Relaxed structures: I41/amd TiO2(112) on Pmc21 AlGaN2(100) [wurtzite (11-20)]

1 cell of TiO2(112) on 1 of AlGaN2(100), with [1-10] along [001]; the film is strained by −0.4% and −5.0% in the plane and +3.6% along its normal. The learned potential PET-MAD placed the film on the substrate, for up to three pairs of terminations. DFT then relaxed up to 6 Å on each side of the interface, with the rest of the substrate held and the rest of the film rigid, and the same atoms of each slab alone.

The strained slab of I41/amd TiO2(112) alone (32 O and 16 Ti atoms), relaxed in r2SCAN+rVV10:
48
Lattice="5.0877 0 0 0 5.4351 0 0 0 32" pbc="T T F"
O 4.892 2.168 6.615
O 3.653 4.885 6.617
Ti 3.814 0.962 7.588
Ti 4.735 3.679 7.588
O 5.001 0.115 8.584
O 3.55 2.832 8.587
O 2.405 0.702 8.97
O 1.058 3.42 8.969
Ti 2.341 2.357 9.982
Ti 1.121 5.074 9.98
O 1.131 1.362 10.999
O 2.329 4.079 10.999
O 3.675 2.075 11.352
O 4.874 4.793 11.351
Ti 4.952 1.048 12.377
Ti 3.6 3.766 12.375
O 3.688 0.026 13.397
O 4.862 2.744 13.396
O 1.142 0.76 13.777
O 2.317 3.48 13.775
Ti 1.056 2.46 14.793
Ti 2.408 5.176 14.794
O 2.318 1.438 15.814
O 1.144 4.155 15.815
O 4.861 2.174 16.192
O 3.685 4.889 16.195
Ti 3.6 1.153 17.21
Ti 4.952 3.87 17.212
O 4.862 0.131 18.231
O 3.688 2.848 18.232
O 2.317 0.867 18.61
O 1.142 3.582 18.612
Ti 2.408 2.563 19.629
Ti 1.056 5.282 19.627
O 1.115 1.538 20.637
O 2.347 4.256 20.637
O 3.662 2.226 21.019
O 4.885 4.946 21.015
Ti 4.88 1.22 22.025
Ti 3.673 3.939 22.024
O 3.652 0.162 23.069
O 4.901 2.881 23.069
O 1.059 0.804 23.375
O 2.406 3.523 23.375
Ti 1.256 2.672 24.405
Ti 2.207 5.389 24.407
O 2.336 1.47 25.388
O 1.124 4.186 25.387

The interface (12 Al, 12 Ga, 24 N, 32 O and 16 Ti atoms), relaxed in r2SCAN+rVV10:
96
Lattice="5.0877 0 0 0 5.4351 0 0 0 50.4" pbc="T T F"
N 3.234 1.844 6.655
N 0.689 3.591 6.656
Al 4.994 1.993 6.867
Al 2.449 3.441 6.87
N 0.597 0.937 8.223
Ga 2.554 0.9 8.172
Ga 0.01 4.534 8.173
N 3.14 4.497 8.225
Al 0.003 1.819 9.814
N 3.195 1.841 9.79
N 0.65 3.593 9.789
Al 2.546 3.615 9.815
N 0.588 0.94 11.367
Ga 2.547 0.913 11.364
Ga 0.003 4.521 11.364
N 3.132 4.494 11.367
Al 0 1.816 12.932
N 3.199 1.854 12.932
N 0.655 3.581 12.932
Al 2.544 3.619 12.932
N 0.58 0.944 14.503
Ga 2.542 0.915 14.503
N 3.124 4.491 14.503
Ga 5.086 4.52 14.503
Al 0 1.816 16.074
N 3.199 1.854 16.074
N 0.655 3.581 16.074
Al 2.544 3.619 16.074
N 0.58 0.944 17.645
Ga 2.542 0.915 17.645
N 3.124 4.491 17.645
Ga 5.086 4.52 17.645
N 3.196 1.847 19.213
Al 5.087 1.816 19.221
N 0.655 3.583 19.205
Al 2.546 3.616 19.22
Ga 5.08 4.533 20.748
Ga 2.538 0.912 20.783
N 0.577 0.951 20.803
N 3.126 4.487 20.796
N 3.191 1.84 22.344
N 0.67 3.587 22.309
Al 5.076 1.843 22.391
Al 2.554 3.606 22.394
Ga 5.066 4.632 23.706
Ga 2.502 0.876 23.89
N 0.595 1.013 23.967
N 3.136 4.486 23.952
O 3.392 1.874 25.192
O 0.246 4.329 25.509
Ti 3.614 3.594 25.941
Ti 4.947 0.872 25.995
O 3.704 5.326 26.959
O 4.722 2.496 27.097
O 1.274 0.776 27.22
O 2.239 3.456 27.287
Ti 1.038 2.416 28.339
Ti 2.399 5.117 28.344
O 1.093 4.136 29.326
O 2.309 1.387 29.351
O 3.653 4.827 29.743
O 4.888 2.108 29.793
Ti 3.578 1.109 30.756
Ti 4.93 3.826 30.758
O 4.84 0.087 31.778
O 3.666 2.804 31.778
O 2.295 0.824 32.156
O 1.12 3.538 32.159
Ti 2.386 2.519 33.175
Ti 1.034 5.238 33.174
O 1.122 1.498 34.196
O 2.296 4.216 34.195
O 3.663 2.232 34.576
O 4.839 4.952 34.574
Ti 4.93 1.213 35.593
Ti 3.578 3.932 35.591
O 3.666 0.191 36.613
O 4.84 2.909 36.612
O 1.12 0.925 36.993
O 2.295 3.646 36.991
Ti 1.034 2.625 38.008
Ti 2.386 5.342 38.01
O 2.325 1.599 39.019
O 1.093 4.317 39.018
O 4.863 2.29 39.396
O 3.64 5.004 39.4
Ti 3.651 1.282 40.405
Ti 4.858 3.998 40.406
O 4.879 0.224 41.45
O 3.63 2.941 41.45
O 2.384 0.866 41.757
O 1.037 3.583 41.756
Ti 1.234 0.015 42.786
Ti 2.186 2.733 42.789
O 1.102 1.53 43.768
O 2.314 4.248 43.769
